Relaxed crystal structures

TiTaCS2 (P3m1), relaxed in r2SCAN+rVV10:
{"group": "P3m1", "cell": {"a": 3.211, "c": 8.597}, "sites": [["C", "1a", 0, 0, 0], ["Ti", "1b", "1/3", "2/3", 0.1407], ["S", "1c", "2/3", "1/3", 0.3159], ["Ta", "1c", "2/3", "1/3", 0.8543], ["S", "1a", 0, 0, 0.6643]]}

Ti3TaC3Cl2 (P3m1), relaxed in r2SCAN+rVV10:
{"group": "P3m1", "cell": {"a": 3.173, "c": 13.632}, "sites": [["Cl", "1a", 0, 0, 0], ["Ti", "1b", "1/3", "2/3", 0.1251], ["C", "1c", "2/3", "1/3", 0.2013], ["Ta", "1a", 0, 0, 0.2988], ["C", "1b", "1/3", "2/3", 0.3901], ["Ti", "1c", "2/3", "1/3", 0.4754], ["C", "1a", 0, 0, 0.5731], ["Ti", "1b", "1/3", "2/3", 0.6469], ["Cl", "1c", "2/3", "1/3", 0.7721]]}

Ti3TaC3O2 (P3m1), relaxed in r2SCAN+rVV10:
{"group": "P3m1", "cell": {"a": 3.057, "c": 12.058}, "sites": [["O", "1a", 0, 0, 0], ["Ti", "1b", "1/3", "2/3", 0.0732], ["C", "1c", "2/3", "1/3", 0.1806], ["Ta", "1a", 0, 0, 0.2906], ["C", "1b", "1/3", "2/3", 0.3974], ["Ti", "1c", "2/3", "1/3", 0.5014], ["C", "1a", 0, 0, 0.6049], ["Ti", "1b", "1/3", "2/3", 0.7126], ["O", "1c", "2/3", "1/3", 0.786]]}

Ti4Ta5C8Cl2 (P3m1), relaxed in r2SCAN+rVV10:
{"group": "P3m1", "cell": {"a": 3.143, "c": 26.866}, "sites": [["Cl", "1a", 0, 0, 0], ["Ti", "1b", "1/3", "2/3", 0.0634], ["C", "1c", "2/3", "1/3", 0.1034], ["Ta", "1a", 0, 0, 0.1516], ["C", "1b", "1/3", "2/3", 0.1999], ["Ti", "1c", "2/3", "1/3", 0.245], ["C", "1a", 0, 0, 0.292], ["Ta", "1b", "1/3", "2/3", 0.3393], ["C", "1c", "2/3", "1/3", 0.3872], ["Ta", "1a", 0, 0, 0.4356], ["C", "1b", "1/3", "2/3", 0.4824], ["Ti", "1c", "2/3", "1/3", 0.5286], ["C", "1a", 0, 0, 0.5754], ["Ta", "1b", "1/3", "2/3", 0.6218], ["C", "1c", "2/3", "1/3", 0.6699], ["Ta", "1a", 0, 0, 0.7193], ["C", "1b", "1/3", "2/3", 0.7669], ["Ti", "1c", "2/3", "1/3", 0.8069], ["Cl", "1a", 0, 0, 0.8704]]}

Ti4Ta5C8F2 (P3m1), relaxed in r2SCAN+rVV10:
{"group": "P3m1", "cell": {"a": 3.112, "c": 25.361}, "sites": [["F", "1a", 0, 0, 0], ["Ti", "1b", "1/3", "2/3", 0.0478], ["C", "1c", "2/3", "1/3", 0.0905], ["Ta", "1a", 0, 0, 0.1423], ["C", "1b", "1/3", "2/3", 0.1937], ["Ti", "1c", "2/3", "1/3", 0.2417], ["C", "1a", 0, 0, 0.2915], ["Ta", "1b", "1/3", "2/3", 0.3421], ["C", "1c", "2/3", "1/3", 0.3932], ["Ta", "1a", 0, 0, 0.4446], ["C", "1b", "1/3", "2/3", 0.4947], ["Ti", "1c", "2/3", "1/3", 0.5439], ["C", "1a", 0, 0, 0.5934], ["Ta", "1b", "1/3", "2/3", 0.6432], ["C", "1c", "2/3", "1/3", 0.6943], ["Ta", "1a", 0, 0, 0.7468], ["C", "1b", "1/3", "2/3", 0.7981], ["Ti", "1c", "2/3", "1/3", 0.8406], ["F", "1a", 0, 0, 0.8886]]}

Ti2Ta3C4F (P3m1), relaxed in r2SCAN+rVV10:
{"group": "P3m1", "cell": {"a": 3.108, "c": 26.997}, "sites": [["F", "1a", 0, 0, 0], ["Ti", "1b", "1/3", "2/3", 0.0446], ["C", "1c", "2/3", "1/3", 0.0852], ["Ta", "1a", 0, 0, 0.134], ["C", "1b", "1/3", "2/3", 0.1819], ["Ti", "1c", "2/3", "1/3", 0.2277], ["C", "1a", 0, 0, 0.2752], ["Ta", "1b", "1/3", "2/3", 0.3197], ["Ta", "1c", "2/3", "1/3", 0.4094], ["C", "1a", 0, 0, 0.4548], ["Ta", "1b", "1/3", "2/3", 0.5035], ["C", "1c", "2/3", "1/3", 0.551], ["Ti", "1a", 0, 0, 0.5974], ["C", "1b", "1/3", "2/3", 0.6438], ["Ta", "1c", "2/3", "1/3", 0.6909], ["C", "1a", 0, 0, 0.739], ["Ta", "1b", "1/3", "2/3", 0.7883], ["C", "1c", "2/3", "1/3", 0.8365], ["Ti", "1a", 0, 0, 0.8765], ["F", "1b", "1/3", "2/3", 0.9214]]}

Ti4Ta7C7F2 (P3m1), relaxed in r2SCAN+rVV10:
{"group": "P3m1", "cell": {"a": 3.096, "c": 29.122}, "sites": [["F", "1a", 0, 0, 0], ["Ti", "1b", "1/3", "2/3", 0.0417], ["C", "1c", "2/3", "1/3", 0.0796], ["Ta", "1a", 0, 0, 0.1247], ["C", "1b", "1/3", "2/3", 0.1694], ["Ti", "1c", "2/3", "1/3", 0.2122], ["C", "1a", 0, 0, 0.256], ["Ta", "1b", "1/3", "2/3", 0.2979], ["Ta", "1c", "2/3", "1/3", 0.3809], ["C", "1a", 0, 0, 0.4241], ["Ta", "1b", "1/3", "2/3", 0.4673], ["Ta", "1c", "2/3", "1/3", 0.5508], ["C", "1a", 0, 0, 0.5916], ["Ti", "1b", "1/3", "2/3", 0.6355], ["C", "1c", "2/3", "1/3", 0.6793], ["Ta", "1a", 0, 0, 0.7199], ["Ta", "1b", "1/3", "2/3", 0.8043], ["C", "1c", "2/3", "1/3", 0.8471], ["Ti", "1a", 0, 0, 0.8857], ["F", "1b", "1/3", "2/3", 0.9266]]}

TiTa2C2 (R-3m), relaxed in r2SCAN+rVV10:
{"group": "R-3m", "cell": {"a": 3.103, "c": 22.101}, "sites": [["Ti", "3a", 0, 0, 0], ["Ta", "6c", 0, 0, 0.2217], ["C", "6c", 0, 0, 0.391]]}

Ti4Ta7C7F2 (P3m1), relaxed in r2SCAN:
{"group": "P3m1", "cell": {"a": 3.102, "c": 29.388}, "sites": [["F", "1a", 0, 0, 0], ["Ti", "1b", "1/3", "2/3", 0.0415], ["C", "1c", "2/3", "1/3", 0.0791], ["Ta", "1a", 0, 0, 0.1238], ["C", "1b", "1/3", "2/3", 0.1681], ["Ti", "1c", "2/3", "1/3", 0.2106], ["C", "1a", 0, 0, 0.2542], ["Ta", "1b", "1/3", "2/3", 0.2956], ["Ta", "1c", "2/3", "1/3", 0.3782], ["C", "1a", 0, 0, 0.421], ["Ta", "1b", "1/3", "2/3", 0.4639], ["Ta", "1c", "2/3", "1/3", 0.5469], ["C", "1a", 0, 0, 0.5873], ["Ti", "1b", "1/3", "2/3", 0.631], ["C", "1c", "2/3", "1/3", 0.6744], ["Ta", "1a", 0, 0, 0.7147], ["Ta", "1b", "1/3", "2/3", 0.7986], ["C", "1c", "2/3", "1/3", 0.841], ["Ti", "1a", 0, 0, 0.8793], ["F", "1b", "1/3", "2/3", 0.92]]}
